Relaxed structures: amorphous SiO2/HfO2 with an oxide layer of 75% V and 25% Ga

Each slab has the added oxide between SiO2 below and HfO2 above. Learned potentials melted, quenched and relaxed it. DFT then relaxed only its middle, for up to 12 steps.

A slab (Ga2Hf24O114Si24V6), relaxed in r2SCAN:
170
Lattice="10.5 0 0 0 10.5 0 0 0 30" pbc="T T F"
O 1.002 2.716 5.498
O 2.278 7.878 5.519
O 2.104 0.169 5.561
O 9.487 4.816 5.615
O 1.642 5.239 5.627
O 3.65 2.209 5.763
O 10.461 9.365 5.822
Si 0.465 4.179 6.04
Si 2.14 1.703 6.112
Si 1.547 9.244 6.101
O 4.192 6.049 6.205
Si 2.596 6.413 6.224
O 9.032 7.354 6.206
O 7.857 9.764 6.168
O 6.905 5.936 6.263
O 5.622 3.816 6.362
O 6.033 1.217 6.535
Si 8.516 5.862 6.476
Si 9.152 8.893 6.634
Si 4.952 2.414 6.71
Si 5.515 5.344 6.878
Si 6.982 0.121 7.237
O 0.287 3.91 7.63
O 2.01 1.713 7.749
O 1.738 9.137 7.705
O 2.138 6.531 7.779
O 8.753 5.523 8.04
O 6.092 9.52 8.067
O 8.085 0.843 8.22
O 4.447 2.524 8.261
O 9.304 9.105 8.269
O 5.449 5.414 8.514
O 3.814 0.083 8.629
Si 2.284 7.912 8.602
Si 9.769 4.477 8.73
Si 3.244 1.565 8.791
O 3.886 8.082 8.851
Si 4.805 9.402 9.038
Si 9.004 10.418 9.207
O 8.899 3.215 9.338
O 10.43 0.591 9.625
O 0.13 5.051 9.965
O 6.587 1.747 10.144
Si 5.566 5.091 10.085
O 1.556 7.898 10.063
O 2.401 1.778 10.151
Si 7.684 2.928 10.388
O 4.301 4.147 10.429
O 6.931 4.337 10.463
O 5.422 9.761 10.494
O 8.079 10.205 10.538
Si 1.088 0.989 10.686
Si 6.586 0.303 10.971
O 5.568 6.381 11.075
Si 0.713 4.848 11.458
O 1.708 10.219 11.458
O 1.996 3.889 11.564
Si 1.87 7.626 11.652
O 8.337 2.473 11.814
Si 3.578 3.872 11.849
O 3.457 7.587 11.828
O 0.36 1.689 11.977
O 1.105 6.271 12.019
Si 4.605 6.591 12.372
O 6.151 0.759 12.467
O 4.059 2.472 12.478
O 10.114 4.208 12.451
Si 9.711 2.662 12.611
O 7.189 8.834 12.569
O 3.95 5.149 12.78
O 1.363 8.401 13.03
V 0.892 10.048 13.084
O 9.628 9.883 13.168
Si 5.212 1.735 13.371
O 5.258 7.154 13.733
V 8.268 8.888 13.721
O 6.107 2.828 14.107
O 9.681 2.241 14.168
O 8.602 7.139 14.161
O 1.575 0.207 14.367
O 4.401 0.811 14.46
O 7.635 9.701 15.08
O 3.8 8.615 15.173
O 5.088 5.207 15.397
V 5.016 6.824 15.519
O 7.769 4.794 15.605
Ga 6.229 3.592 15.729
V 8.151 6.422 15.669
V 4.042 10.137 15.715
V 9.47 2.015 15.893
O 7.769 2.079 16.133
O 6.654 7.182 16.157
O 9.698 0.438 16.559
O 5.547 10.052 16.643
O 10.21 3.164 16.831
O 9.377 6.84 16.773
Hf 7.486 0.141 16.884
O 4.139 6.938 17.035
O 5.241 2.979 17.075
O 3.175 10.47 17.164
O 8.226 9.312 18.204
O 6.425 1.024 18.482
O 0.856 5.111 18.626
O 6.191 5.165 18.587
Hf 4.697 10.483 18.63
O 0.841 1.473 18.724
O 8.828 1.622 18.666
O 8.872 4.908 18.654
Hf 9.972 6.641 18.686
O 0.463 8.55 18.68
Ga 4.982 3.393 18.798
Hf 4.822 6.609 18.889
O 5.544 8.567 18.869
Hf 9.935 10.385 18.904
Hf 10.085 3.277 18.965
O 3.891 1.877 19.319
O 3.763 4.712 19.314
O 3.117 7.05 19.924
O 3.135 10.024 19.917
O 8.457 7.031 19.952
Hf 7.455 5.06 20.115
Hf 7.196 8.699 20.093
Hf 2.164 1.389 20.161
Hf 7.437 1.557 20.193
Hf 2.074 5.204 20.172
Hf 1.819 8.544 20.195
O 6.08 3.265 20.44
O 1.101 3.314 20.546
O 8.677 3.293 20.508
O 8.577 10.283 20.456
O 0.671 6.77 20.638
O 6.028 6.769 20.656
O 0.717 10.313 20.654
O 5.96 10.384 20.662
O 1.921 1.564 22.285
O 7.168 1.56 22.273
O 1.924 5.061 22.292
O 7.171 5.067 22.276
O 1.921 8.557 22.285
O 7.17 8.558 22.28
O 4.641 1.552 22.474
O 9.897 1.562 22.475
O 4.647 5.055 22.483
O 9.898 5.059 22.48
O 4.645 8.553 22.48
O 9.896 8.56 22.474
Hf 0.515 3.31 22.774
Hf 5.758 3.304 22.757
Hf 0.515 6.81 22.77
Hf 5.764 6.805 22.768
Hf 0.513 10.309 22.765
Hf 5.759 10.305 22.763
Hf 3.177 1.551 23.87
Hf 8.424 1.559 23.859
Hf 3.18 5.052 23.875
Hf 8.425 5.059 23.862
Hf 3.177 8.551 23.871
Hf 8.428 8.559 23.862
O 1.885 3.304 24.249
O 7.133 3.311 24.225
O 1.885 6.811 24.247
O 7.135 6.81 24.241
O 1.885 10.309 24.237
O 7.133 10.315 24.232
O 4.329 3.299 24.293
O 9.573 3.308 24.295
O 4.329 6.801 24.298
O 9.574 6.811 24.289
O 4.328 10.301 24.295
O 9.574 10.309 24.288

A slab (Ga2Hf24O114Si24V6), relaxed in r2SCAN:
170
Lattice="10.5 0 0 0 10.5 0 0 0 30" pbc="T T F"
O 3.56 4.599 5.346
O 1.228 3.155 5.549
O 6.222 5.467 5.6
O 5.62 2.829 5.673
O 1.014 5.761 5.699
O 0.452 0.403 5.944
Si 5.069 4.354 5.993
Si 2.032 4.522 5.998
O 8.871 6.285 6.014
O 6.392 0.08 6.057
O 6.923 8.059 6.122
O 0.21 8.219 6.204
Si 7.275 6.494 6.355
Si 0.953 1.858 6.51
Si 10.4 6.647 6.5
Si 6.131 1.59 6.624
Si 7.186 9.444 6.936
Si 10.399 9.663 6.876
O 8.786 9.761 7.047
O 2.431 1.623 7.119
O 7.603 1.926 7.184
O 10.278 2.245 7.564
O 4.848 4.446 7.599
O 2.263 4.556 7.61
O 5.017 1.381 7.778
O 8.531 4.134 7.939
O 7.056 6.276 7.947
Si 8.781 2.547 8.071
O 0.083 6.417 8.11
Si 3.51 1.493 8.312
O 0.661 9.747 8.322
O 6.623 9.384 8.471
Si 3.548 4.322 8.569
Si 7.683 5.137 8.878
O 3.064 0.186 9.121
O 3.448 2.837 9.216
Si 1.532 10.42 9.503
O 8.801 2.125 9.64
Si 10.208 6.64 9.64
O 0.854 1.354 9.8
O 3.43 5.286 9.845
O 8.866 5.804 9.855
Si 6.008 9.013 9.896
O 4.613 8.131 10.048
O 6.917 4.58 10.218
O 9.838 8.106 10.151
O 0.963 6.1 10.417
Si 9.946 1.482 10.592
O 7.146 8.143 10.64
O 1.383 9.507 10.829
O 5.774 10.346 10.828
O 9.43 0.013 11.02
Si 2.318 5.529 11.008
Si 10.328 9.18 11.221
Si 4.21 7.684 11.601
Ga 7.999 5.111 11.744
O 1.839 4.213 11.828
O 10.346 2.278 11.917
O 2.932 6.754 11.861
O 9.706 4.712 12.247
O 5.493 6.902 12.218
Si 6.92 7.706 12.198
Si 0.397 3.707 12.438
O 4.095 9.091 12.43
Si 5.435 10.021 12.394
O 8.085 6.744 12.612
O 10.224 8.738 12.751
O 6.666 9.117 13.018
O 5.2 0.853 13.23
O 7.198 4.511 13.589
O 0.771 3.382 14.014
O 4.771 3.275 14.078
Si 10.377 9.189 14.269
O 7.541 1.883 14.365
V 5.654 2.007 14.455
O 9.877 0.217 14.564
O 1.45 9.057 14.672
O 2.402 5.335 15.042
V 6.964 4.987 15.157
O 9.509 8.152 15.177
O 5.965 6.379 15.337
V 8.818 1.389 15.373
V 1.658 3.924 15.395
O 5.085 1.419 15.961
O 9.609 2.732 16.046
O 2.797 2.852 16.026
O 8.459 5.278 16.034
O 3.425 7.787 16.129
Si 1.969 8.518 16.092
O 6.261 3.72 16.15
O 8.101 0.617 16.681
O 1.027 7.326 16.686
O 7.437 8.022 16.79
O 0.902 4.563 16.95
Hf 5.381 7.605 16.86
V 9.077 7.826 16.853
Ga 2.363 6.076 16.953
Hf 4.551 3.016 17.103
O 1.742 9.795 17.127
O 3.898 5.029 17.297
Hf 9.49 4.3 17.483
O 5.086 9.444 17.491
O 9.529 9.195 17.728
O 9.372 6.489 18.093
O 3.607 1.75 18.496
O 8.845 2.633 18.557
O 5.834 6.799 18.646
Hf 8.298 0.375 18.705
O 2.969 6.909 18.745
V 0.981 9.806 18.707
O 6.403 1.213 18.826
Hf 4.727 0.07 19.006
O 10.423 0.565 19.038
O 5.497 3.751 19.048
Hf 4.321 5.386 19.291
O 10.251 4.628 19.528
O 0.616 8.343 19.529
O 7.391 9.305 19.559
O 2.484 10.011 19.647
O 2.893 4.223 20.016
Hf 9.983 6.567 20.06
O 4.674 9.026 20.336
Hf 2.873 2.374 20.371
Hf 6.564 2.623 20.387
Hf 9.668 2.895 20.436
Hf 6.409 7.836 20.355
Hf 2.769 7.991 20.404
O 8.225 1.299 20.74
O 7.982 3.883 20.844
O 8.136 6.752 20.833
O 4.692 1.484 20.885
O 1.039 1.891 20.859
O 4.559 6.578 20.919
O 1.287 6.561 20.972
O 2.878 2.602 22.538
O 6.381 2.605 22.535
O 9.872 2.608 22.539
O 2.894 7.851 22.531
O 6.387 7.854 22.531
O 9.88 7.856 22.537
O 2.883 0.076 22.727
O 6.387 0.079 22.725
O 9.885 0.078 22.729
O 2.886 5.324 22.73
O 6.386 5.326 22.733
O 9.886 5.33 22.74
Hf 1.134 1.192 23.02
Hf 4.635 1.193 23.015
Hf 8.134 1.197 23.018
Hf 1.139 6.439 23.02
Hf 4.638 6.442 23.017
Hf 8.135 6.445 23.023
Hf 2.884 3.856 24.123
Hf 6.383 3.856 24.123
Hf 9.882 3.857 24.127
Hf 2.889 9.104 24.115
Hf 6.387 9.107 24.115
Hf 9.886 9.108 24.12
O 1.128 2.56 24.493
O 4.633 2.562 24.49
O 8.127 2.564 24.495
O 4.632 5.005 24.548
O 1.143 7.81 24.487
O 4.642 7.813 24.488
O 8.132 7.815 24.495
O 1.136 10.251 24.546
O 4.636 10.255 24.54
O 8.138 10.257 24.543
O 1.138 5.002 24.552
O 8.133 5.007 24.552

A slab (Ga2Hf24O114Si24V6), relaxed in r2SCAN:
170
Lattice="10.5 0 0 0 10.5 0 0 0 30" pbc="T T F"
O 8.038 7.598 5.462
O 1.297 8.131 5.547
O 9.515 9.741 5.484
O 1.598 0.231 5.711
O 1.614 5.299 5.664
O 8.597 4.931 5.847
O 6.602 9.758 5.94
O 2.584 2.646 5.961
Si 0.568 9.525 6.045
Si 8.099 9.102 6.091
O 4.185 0.449 6.422
Si 8.619 6.443 6.425
Si 1.216 6.733 6.388
Si 2.69 1.112 6.544
O 0.085 3.268 6.459
Si 1.607 3.85 6.469
O 10.165 6.702 6.827
Si 9.147 3.828 6.923
O 7.977 2.748 7.089
Si 5.559 10.349 7.08
O 2.138 6.81 7.723
O 8.351 9.051 7.703
O 0.426 9.484 7.671
O 6.371 1.012 7.827
O 7.773 6.522 7.798
O 2.039 4.202 7.987
O 2.243 1.185 8.113
O 9.152 0.88 8.289
Si 7.746 1.691 8.284
O 5.19 9.317 8.312
O 9.245 4.48 8.431
Si 9.56 9.828 8.459
Si 2.451 5.575 8.735
O 4.46 2.982 8.908
Si 8.066 5.465 8.979
O 4.051 5.562 8.981
O 6.657 4.666 9.058
Si 3.237 1.915 9.252
Si 5.107 4.382 9.52
O 7.514 2.034 9.845
Si 4.853 9.793 9.845
O 3.962 0.641 9.916
O 9.643 9.342 9.96
O 1.594 5.794 10.06
O 2.303 2.695 10.309
O 8.442 6.07 10.421
O 6.287 10.17 10.502
O 4.036 8.691 10.702
Si 7.063 0.994 11.022
O 5.186 4.252 11.172
Si 9.266 9.557 11.508
Si 1.502 5.912 11.662
O 8.37 0.378 11.758
Si 2.282 2.898 11.913
Si 8.925 6.604 11.872
O 6.137 1.876 11.96
O 8.592 8.186 12.014
O -0.001 6.321 12.065
O 1.826 4.421 12.245
O 2.487 7.095 12.167
Si 3.458 8.409 12.206
O 0.173 9.765 12.229
O 1.36 1.676 12.449
Si 5.244 3.14 12.388
O 3.72 2.639 12.576
O 2.656 9.747 12.777
Si 1.31 0.134 12.92
O 8.136 5.879 13.09
O 4.718 8.133 13.148
O 5.772 3.492 13.899
O 0.084 3.915 14.351
O 0.738 0.322 14.454
O 6.558 0.878 14.569
Si 8.044 6.173 14.688
Ga 5.028 7.401 14.726
O 6.615 6.711 15.135
V 5.871 2.159 15.184
O 3.642 6.207 15.154
O 9.2 7.199 15.178
O 8.377 4.716 15.47
O 4.242 1.696 15.574
O 9.178 1.976 15.629
V 9.835 3.782 15.707
O 1.595 7.973 15.773
V 10.495 0.898 15.885
O 4.458 8.621 16.072
O 2.823 3.874 16.152
Ga 0.05 7.099 16.316
O 2.478 0.004 16.373
V 2.839 8.889 16.509
O 0.902 2.207 16.587
V 3.54 5.327 16.579
O 0.168 5.205 16.718
O 6.528 2.377 16.803
O 10.281 10.024 16.871
Hf 2.958 2.017 17.018
O 5.146 5.223 17.135
O 2.591 6.041 17.937
O 0.049 7.485 18.197
O 4.193 2.994 18.323
O 2.548 8.666 18.266
O 4.713 0.359 18.556
O 7.253 0.325 18.69
O 1.957 0.872 18.725
Hf 6.042 2.088 18.691
O 9.913 3.567 18.728
Hf 0.73 5.375 18.711
O 4.838 7.528 18.678
O 7.346 7.494 18.655
Hf 0.661 9.48 18.747
O 1.781 3.586 18.829
O 6.993 4.005 18.834
Hf 6.026 5.851 18.831
O 10.067 0.831 18.92
Hf 5.905 9.214 19.049
V 0.509 2.251 19.461
Hf 3.256 7.429 19.957
Hf 3.409 3.745 20.136
O 4.478 5.482 20.095
O 9.687 5.712 20.06
O 9.69 9.159 20.12
Hf 3.387 0.422 20.189
Hf 8.525 0.433 20.219
Hf 8.465 3.985 20.192
Hf 8.623 7.428 20.174
O 7.312 2.162 20.535
O 1.895 5.843 20.48
O 1.867 9.223 20.548
O 4.462 9.174 20.482
O 4.539 2.115 20.566
O 7.235 5.764 20.649
O 1.909 2.181 20.719
O 7.203 9.203 20.661
O 9.88 2.302 20.792
O 3.083 0.456 22.282
O 8.333 0.455 22.287
O 3.081 3.956 22.284
O 8.333 3.955 22.288
O 3.083 7.456 22.281
O 8.335 7.454 22.287
O 0.554 0.455 22.475
O 5.805 0.456 22.479
O 0.553 3.956 22.479
O 5.803 3.953 22.478
O 0.554 7.456 22.478
O 5.807 7.454 22.478
Hf 1.669 2.207 22.766
Hf 6.921 2.206 22.771
Hf 1.668 5.707 22.765
Hf 6.92 5.704 22.769
Hf 1.67 9.206 22.763
Hf 6.921 9.205 22.768
Hf 4.333 0.454 23.868
Hf 9.586 0.454 23.87
Hf 4.332 3.953 23.869
Hf 9.583 3.955 23.872
Hf 4.333 7.454 23.866
Hf 9.584 7.455 23.871
O 3.038 2.207 24.241
O 8.29 2.207 24.246
O 3.037 5.71 24.239
O 8.288 5.707 24.245
O 3.039 9.209 24.238
O 8.289 9.208 24.244
O 0.231 2.204 24.292
O 5.48 2.204 24.296
O 0.23 5.706 24.293
O 5.478 5.703 24.291
O 0.232 9.206 24.291
O 5.48 9.204 24.291

A slab (Ga2Hf24O114Si24V6), relaxed in r2SCAN:
170
Lattice="10.5 0 0 0 10.5 0 0 0 30" pbc="T T F"
O 3.55 8.438 5.319
O 6.117 7.909 5.381
O 0.806 8.001 5.514
O 8.722 7.001 5.552
O 2.307 5.9 5.761
Si 2.321 7.546 5.942
O 5.354 0.035 5.979
O 6.654 5.325 6.022
Si 4.986 8.916 6.006
Si 7.18 6.887 6.112
O 6.625 2.439 6.383
Si 10.06 7.42 6.418
O 7.717 10.283 6.847
Si 6.469 0.862 6.903
O 0.992 3.598 6.955
Si 6.401 3.985 6.964
Si 1.484 5.181 7.009
O 0.138 6.085 7.179
O 4.889 4.062 7.534
O 9.618 8.591 7.47
O 7.299 7.582 7.597
O 2.421 7.739 7.556
O 4.834 8.659 7.612
Si 8.091 9.01 7.835
O 7.447 4.266 8.164
O 2.571 5.163 8.235
Si 1.266 2.675 8.289
O 0.709 1.144 8.402
Si 3.432 8.661 8.407
O 2.777 10.134 8.399
O 6.251 1.048 8.528
O 2.889 2.609 8.48
Si 3.678 4.028 8.601
O 7.76 9.511 9.325
O 0.562 3.573 9.438
Si 1.712 0.325 9.456
Si 7.264 5.042 9.599
O 5.859 5.894 9.741
Si 6.921 0.317 9.811
O 3.954 7.944 9.784
O 8.495 6.039 9.877
O 3.989 3.802 10.189
O 0.811 9.774 10.299
O 2.489 1.291 10.536
O 8.027 1.286 10.478
Si 5.105 7.073 10.592
O 7.325 3.845 10.72
O 5.769 10.486 10.89
Si 0.45 3.898 11.014
Si 3.119 2.714 11.118
Si 8.2 2.612 11.34
O 0.092 5.43 11.316
Si 9.23 6.322 11.316
O 9.723 7.867 11.336
O 6.228 8.019 11.307
O 9.751 2.954 11.543
Si 0.462 8.868 11.608
O 1.847 3.531 11.711
O 4.221 6.46 11.834
O 1.808 8.037 11.962
Si 5.866 9.402 12.131
O 4.093 2.357 12.326
O 8.225 5.871 12.491
V 3.318 7.654 12.771
O 4.402 9.078 12.801
O 7.629 2.517 12.859
O 0.097 9.778 12.914
O 6.949 9.982 13.182
Ga 7.331 4.53 13.282
O 5.586 4.276 13.514
Si 4.691 2.942 13.709
Ga 7.018 1.097 13.997
O 3.011 7.051 14.199
O 5.407 1.71 14.435
Si 0.213 9.387 14.487
O 0.078 7.738 14.617
O 3.44 3.374 14.717
O 8.333 4.391 14.847
O 5.802 7.293 14.881
O 1.673 9.731 15.11
O 9.595 10.073 15.422
O 7.919 1.671 15.596
O 0.431 5.396 15.958
V 8.426 3.282 16.091
V 0.029 6.902 16.157
O 4.6 5.321 16.342
V 5.177 7.021 16.304
V 3.76 3.811 16.365
O 9.989 2.724 16.608
O 3.876 8.1 16.651
O 8.911 6.976 16.8
Hf 2.399 9.393 16.894
Hf 9.528 0.816 17
O 4.781 2.663 17.017
O 2.331 3.87 17.287
O 3.635 0.331 17.417
O 6.302 0.281 17.371
O 7.536 3.799 17.422
O 1.101 7.695 17.412
O 6.426 7.412 17.498
O 0.812 0.215 17.719
Si 7.922 7.307 18.05
V 5.107 1.028 18.072
O 8.686 1.351 18.72
O 8.428 8.672 18.766
O 5.394 5.386 18.98
O 8.079 5.993 19.057
O 3.046 2.202 19.244
O 2.881 5.788 19.191
O 2.467 9.152 19.197
O 5.845 2.344 19.262
Hf 1.878 3.967 19.263
Hf 6.76 4.139 19.306
Hf 1.534 7.238 19.452
Hf 1.624 0.694 19.559
O 0.402 5.371 19.617
O 4.912 0.215 19.808
O 0.544 2.501 19.831
O 10.461 0.114 20.547
Hf 9.216 1.871 20.514
O 10.421 7.669 20.54
Hf 4.362 5.785 20.636
O 5.203 7.604 20.617
Hf 8.954 9.165 20.645
Hf 4.377 2.301 20.744
Hf 9.268 5.901 20.692
Hf 4.018 9.125 20.689
O 8.372 3.895 20.799
O 2.895 3.936 21.089
O 5.503 4.017 21.087
O 7.953 0.386 21.196
O 2.811 0.458 21.223
O 2.689 7.44 21.161
O 8.025 7.435 21.254
O 3.967 2.183 22.813
O 9.216 2.181 22.812
O 3.968 5.672 22.812
O 9.216 5.678 22.811
O 3.97 9.173 22.807
O 9.223 9.175 22.811
O 1.437 2.176 23.003
O 6.688 2.178 23.006
O 1.438 5.675 23.003
O 6.689 5.676 23.008
O 1.443 9.176 23.01
O 6.693 9.174 23
Hf 2.554 0.427 23.292
Hf 7.806 0.428 23.288
Hf 2.557 3.927 23.294
Hf 7.806 3.927 23.294
Hf 2.557 7.425 23.29
Hf 7.809 7.425 23.294
Hf 5.219 2.176 24.399
Hf 10.468 2.176 24.397
Hf 5.22 5.674 24.4
Hf 10.471 5.675 24.397
Hf 5.222 9.173 24.392
Hf 10.47 9.175 24.399
O 1.113 0.427 24.821
O 3.923 0.428 24.763
O 6.364 0.423 24.813
O 9.17 0.43 24.765
O 1.117 3.923 24.82
O 3.924 3.933 24.773
O 6.368 3.923 24.824
O 9.175 3.933 24.77
O 1.119 7.423 24.82
O 3.926 7.426 24.762
O 6.369 7.427 24.82
O 9.177 7.428 24.769

A slab (Ga2Hf24O114Si24V6), relaxed in r2SCAN:
170
Lattice="10.5 0 0 0 10.5 0 0 0 30" pbc="T T F"
O 10.174 3.996 5.404
O 0.719 6.55 5.472
O 10.313 9.225 5.564
O 7.575 3.194 5.706
O 9.475 1.37 5.795
O 2.319 4.42 5.782
O 6.128 1.006 5.882
Si 0.816 5 6.036
Si 9.132 2.937 6.112
O 4.923 3.544 6.056
Si 0.765 8.012 6.175
O 2.261 8.677 6.236
O 4.152 6.164 6.324
Si 10.264 0.127 6.449
Si 6.217 2.586 6.383
O 5.412 8.695 6.458
O 3.888 0.28 6.635
Si 3.755 4.588 6.555
O 1.303 0.606 6.665
Si 5.433 10.312 6.776
Si 2.505 10.096 7.038
Si 4.936 7.294 7.201
O 0.504 5.069 7.634
O 6.242 6.45 7.648
O 9.269 3.171 7.716
O 0.287 7.834 7.72
O 9.679 10.195 7.912
O 6.409 2.52 8.008
O 3.454 4.271 8.119
O 8.171 8.088 8.069
O 6.099 10.469 8.259
Si 9.75 4.507 8.502
O 4.032 7.667 8.505
Si 9.619 8.668 8.47
O 8.523 5.543 8.628
Si 7.463 6.754 8.641
O 2.544 9.824 8.63
Si 6.594 1.3 9.069
Si 3.47 8.792 9.517
Si 2.846 4.088 9.583
O 1.795 2.815 9.671
O 8.025 1.141 9.821
O 10.146 4.201 10.012
O 9.923 8.336 9.994
O 6.781 7.18 10.054
O 2.124 5.396 10.239
O 4.879 9.298 10.158
O 5.618 1.661 10.364
O 4.159 3.881 10.568
Si 0.575 3.108 10.762
O 2.694 8.181 10.789
Si 5.922 8.267 10.904
Si 8.746 1.051 11.294
O 9.986 2.085 11.313
V 4.918 2.711 11.581
Si 9.839 8.677 11.554
O 6.945 9.287 11.602
O 9.551 10.218 11.595
Si 1.687 5.328 11.84
O 4.984 7.43 11.928
O 1.462 3.705 12.002
Si 3.388 7.692 12.203
O 3.661 1.935 12.334
O 0.234 5.779 12.338
O 8.906 7.596 12.376
O 7.648 1.074 12.511
O 0.647 8.338 12.483
O 2.774 6.238 12.617
O 5.939 3.562 12.699
Si 6.892 10.169 12.977
Si 10.278 7.091 13.161
O 3.286 8.812 13.351
O 5.354 10.494 13.356
Ga 2.618 1.936 13.944
O 0.784 1.806 14.026
O 7.457 9.287 14.182
O 2.853 3.744 14.312
V 6.41 4.416 14.324
O 6.404 6.099 14.326
Si 4.199 9.791 14.291
O 10.275 6.962 14.714
O 3.308 0.52 14.843
O 7.804 3.999 15.075
O 4.866 8.813 15.443
V 10.446 2.07 15.498
O 5.244 3.853 15.47
Hf 6.845 7.868 15.469
O 9.031 1.163 15.639
O 3.806 6.127 15.57
V 3.567 4.493 15.671
O 10.212 3.711 15.994
O 8.278 6.481 16.407
Hf 10.489 7.523 16.639
O 0.542 9.408 16.556
O 8.136 8.858 16.705
O 1.04 1.672 16.763
O 1.859 7.134 16.885
Ga 8.357 0.138 17.049
O 2.683 3.99 17.013
Hf 8.549 4.604 17.149
Hf 3.704 7.64 17.194
O 6.061 7.493 17.344
O 6.736 0.936 17.457
O 6.78 3.715 17.632
O 10.382 5.41 17.89
Hf 0.955 3.556 18.047
Hf 1.15 10.476 18.054
V 7.66 7.479 18.231
O 2.996 9.306 18.326
O 9.562 0.136 18.418
V 6.182 2.29 18.36
O 9.429 3.056 18.461
O 3.951 6.295 18.521
O 9.682 7.769 18.537
O 4.506 2.292 18.656
O 7.932 5.907 18.862
O 1.655 1.909 19.167
O 7.481 8.683 19.401
O 1.631 4.572 19.666
O 6.934 2.244 19.892
Hf 10.422 6.081 19.915
O 0.912 9.675 19.907
Hf 9.346 9.353 20.131
O 1.635 7.14 20.218
Hf 3.248 2.325 20.31
Hf 3.235 5.856 20.3
Hf 8.836 2.532 20.359
Hf 2.81 9.099 20.43
O 3.776 0.484 20.778
O 4.114 4.081 20.85
O 9.633 4.292 20.842
O 9.449 0.741 20.915
O 4.118 7.66 20.871
O 9.592 7.566 20.963
O 2.963 2.394 22.523
O 8.213 2.396 22.528
O 2.954 5.88 22.526
O 8.204 5.88 22.528
O 2.961 9.384 22.525
O 8.213 9.384 22.526
O 0.237 2.386 22.718
O 5.488 2.389 22.721
O 0.231 5.882 22.723
O 5.48 5.888 22.727
O 0.237 9.381 22.715
O 5.483 9.385 22.722
Hf 4.373 0.638 23.01
Hf 9.624 0.633 23.008
Hf 4.367 4.137 23.013
Hf 9.614 4.133 23.014
Hf 4.367 7.635 23.014
Hf 9.619 7.631 23.011
Hf 1.704 2.385 24.106
Hf 6.955 2.388 24.11
Hf 1.699 5.881 24.11
Hf 6.951 5.886 24.114
Hf 1.703 9.381 24.106
Hf 6.953 9.385 24.108
O 0.556 0.631 24.533
O 2.995 0.637 24.474
O 5.807 0.637 24.536
O 8.247 0.638 24.475
O 0.549 4.132 24.54
O 2.991 4.134 24.484
O 5.8 4.137 24.542
O 8.241 4.137 24.489
O 0.552 7.634 24.538
O 2.991 7.633 24.481
O 5.802 7.64 24.543
O 8.243 7.633 24.479
